Relaxed surfaces of CrN32Mg3In28 (P1)

Miller indices refer to the conventional cell with roughly a = 14.1 Å, b = 14.1 Å, c = 5.7 Å, alpha = 90.0°, beta = 90.0°, gamma = 120.0°. A slab's termination, or an adsorbate's site, needn't be the most stable one. Unless it was free, the lattice is the bulk crystal's, which may come from another functional.

A (1-10) slab (1 Cr, 28 In, 3 Mg and 32 N atoms), relaxed in r2SCAN with the first 32 atoms held:
64
Lattice="5.6621 0 0 0.0002 14.0808 0 0 0 24.5948" pbc="T T F"
N 0.649 0.009 9.858
In 2.901 0.05 10.147
N 0.683 3.458 10.226
In 2.829 3.485 10.192
N 0.678 7.039 10.209
In 2.839 7.029 10.205
N 0.672 10.588 10.195
In 2.832 10.567 10.166
N 3.582 1.732 11.188
Mg 5.658 1.789 11.189
In 0.018 5.235 11.212
N 3.517 5.265 11.218
In 0 8.802 11.222
N 3.503 8.818 11.218
N 3.491 12.362 11.18
In 5.652 12.351 11.176
N 0.669 1.758 13.158
In 2.823 1.767 13.206
N 0.67 12.344 13.209
N 0.686 5.286 13.263
In 2.845 5.279 13.261
N 0.675 8.814 13.263
In 2.835 8.805 13.265
In 2.836 12.34 13.253
In 0.003 0.051 14.243
N 3.508 0.013 14.266
In 0.018 3.492 14.254
N 3.515 3.512 14.283
In 0.004 7.039 14.285
N 3.507 7.048 14.3
In 0.001 10.576 14.287
N 3.503 10.578 14.287
N 0.653 5.189 7.15
N 0.652 8.869 7.149
In 2.699 5.205 7.37
In 2.698 8.847 7.365
N 0.754 1.389 7.48
Mg 2.812 1.633 7.486
Mg 2.791 12.45 7.497
N 0.735 12.658 7.459
N 3.517 3.404 8.078
In 0.04 7.026 8.062
N 3.533 7.033 8.094
In 5.656 10.637 8.111
N 3.504 10.666 8.072
N 3.888 14.076 8.104
In 0.004 3.438 8.179
Cr 0.074 14.071 8.157
N 0.717 0.011 16.335
N 0.722 3.52 16.349
In 2.868 0.015 16.393
In 2.873 3.52 16.405
N 0.717 7.049 16.369
In 2.868 7.045 16.431
N 0.714 10.576 16.359
In 2.866 10.575 16.425
In 5.516 1.765 17.147
In 5.517 5.276 17.142
In 5.511 12.345 17.142
In 5.513 8.811 17.154
N 3.491 1.763 17.392
N 3.492 5.279 17.39
N 3.488 8.813 17.394
N 3.486 12.34 17.387

A (2-10) slab (2 Cr, 56 In, 6 Mg and 64 N atoms), relaxed in r2SCAN with the first 63 atoms held:
128
Lattice="5.6621 0 0 -0.0009 24.3779 0 0 0 26.8491" pbc="T T F"
N 3.484 2.972 10.695
In 5.625 2.956 10.801
N 0.67 5.01 10.766
In 2.842 5.016 10.767
N 3.508 9.148 10.784
In 0.001 9.152 10.783
N 0.677 11.195 10.834
In 2.847 11.195 10.825
In 0.003 15.226 10.787
N 3.506 15.227 10.804
N 0.674 17.274 10.79
In 2.834 17.266 10.787
N 3.49 21.388 10.761
In 5.651 21.382 10.751
In 2.9 23.437 10.751
Mg 5.658 0.043 12.523
N 0.683 1.97 12.524
In 2.829 2.011 12.508
In 0.004 6.094 12.53
N 3.502 6.105 12.523
In 2.835 20.333 12.545
N 0.669 20.359 12.508
N 3.581 24.373 12.494
N 0.672 8.168 12.584
In 2.843 8.164 12.571
N 3.486 12.153 12.637
In 5.625 12.202 12.596
N 0.683 14.212 12.571
In 2.845 14.196 12.585
In 0 18.288 12.558
N 3.501 18.29 12.558
N 0.668 23.411 14.212
In 0.018 3.016 14.266
N 3.517 3.039 14.286
N 0.678 5.08 14.299
In 2.839 5.073 14.291
In 5.621 9.203 14.335
N 3.478 9.255 14.315
In 5.624 15.179 14.331
N 0.673 17.213 14.321
In 2.844 17.216 14.324
N 3.507 21.345 14.299
In 0.002 21.389 14.298
In 2.822 23.394 14.259
Mg 2.902 11.221 14.356
N 3.485 15.173 14.382
N 0.681 11.356 14.609
In 2.832 8.157 16.027
N 3.98 12.199 16.041
In 0.017 24.364 16.028
N 0.686 2.035 16.067
In 2.845 2.03 16.062
In 0 6.1 16.058
N 3.503 6.116 16.063
N 0.672 8.16 16.063
Cr 0.058 12.193 16.056
N 0.686 13.847 16.056
Mg 2.915 14.155 16.057
N 3.503 18.283 16.065
In 5.658 18.278 16.07
N 0.672 20.32 16.056
In 2.834 20.323 16.063
N 3.514 24.367 16.063
N 3.511 9.069 7.192
N 0.685 11.191 7.226
N 3.51 15.221 7.192
N 0.677 17.344 7.193
N 3.436 21.58 7.205
N 3.476 2.725 7.262
N 0.7 4.84 7.289
In 5.551 9.278 7.422
In 2.728 10.98 7.435
In 5.553 15.426 7.408
In 2.721 17.132 7.41
In 5.497 2.974 7.464
In 2.75 4.665 7.472
In 5.446 21.648 7.522
Mg 2.816 23.431 7.544
N 0.763 23.573 7.758
In 0.017 6.015 8.948
N 3.517 6.021 8.944
In 2.842 20.399 8.888
N 3.978 0.002 9.018
Mg 2.916 1.901 9.045
N 0.687 8.065 9.001
In 2.854 8.067 8.971
In 0.018 12.194 8.986
N 3.524 12.191 9.009
N 0.694 14.229 8.989
In 2.852 14.223 8.969
In 0.011 18.322 8.972
N 3.508 18.352 8.992
N 0.686 20.385 8.959
Cr 0.085 0.014 9.09
N 0.727 1.66 9.074
N 0.638 23.549 10.579
N 0.651 11.368 17.531
N 3.501 9.215 17.791
In 5.655 9.256 17.794
In 2.888 11.248 17.835
N 3.504 15.141 17.757
N 0.686 17.177 17.802
In 2.85 17.162 17.848
N 0.692 23.355 17.848
In 0.024 3.076 17.882
N 3.523 3.083 17.859
N 0.688 5.132 17.879
In 2.849 5.115 17.901
In 0.018 21.318 17.899
N 3.523 21.313 17.87
In 2.851 23.349 17.885
In 5.629 15.15 17.958
Mg 5.563 12.344 19.345
In 5.557 0.179 19.427
In 2.724 1.877 19.445
In 5.545 6.395 19.404
In 2.708 8.081 19.426
In 2.717 13.982 19.395
In 5.555 18.366 19.413
In 2.728 20.072 19.426
N 3.508 6.177 19.648
N 0.664 8.339 19.597
N 3.607 12.106 19.565
N 0.689 14.134 19.614
N 3.513 18.159 19.63
N 0.685 20.277 19.64
N 0.682 2.094 19.662
N 3.516 24.346 19.66
